Relaxed crystal structures

MoN (P63mc), relaxed in HSE06:
{"group": "P6_3mc", "cell": {"a": 5.696, "c": 5.596}, "sites": [["Mo", "2a", 0, 0, 0], ["Mo", "6c", 0.4855, 0.5145, -0.0062], ["N", "2b", "1/3", "2/3", 0.2678], ["N", "6c", 0.8336, 0.1664, 0.2385]]}

NbN (P-6m2), relaxed in r2SCAN:
{"group": "P-6m2", "cell": {"a": 2.966, "c": 8.446}, "sites": [["Nb", "2h", "1/3", "2/3", 0.1692], ["Nb", "1f", "2/3", "1/3", 0.5], ["N", "1a", 0, 0, 0], ["N", "2g", 0, 0, 0.3345]]}

NbN (P-6m2), relaxed in r2SCAN:
{"group": "P-6m2", "cell": {"a": 2.962, "c": 11.327}, "sites": [["Nb", "1c", "1/3", "2/3", 0], ["Nb", "2h", "1/3", "2/3", 0.2533], ["Nb", "1f", "2/3", "1/3", 0.5], ["N", "2g", 0, 0, 0.1266], ["N", "2g", 0, 0, 0.3766]]}
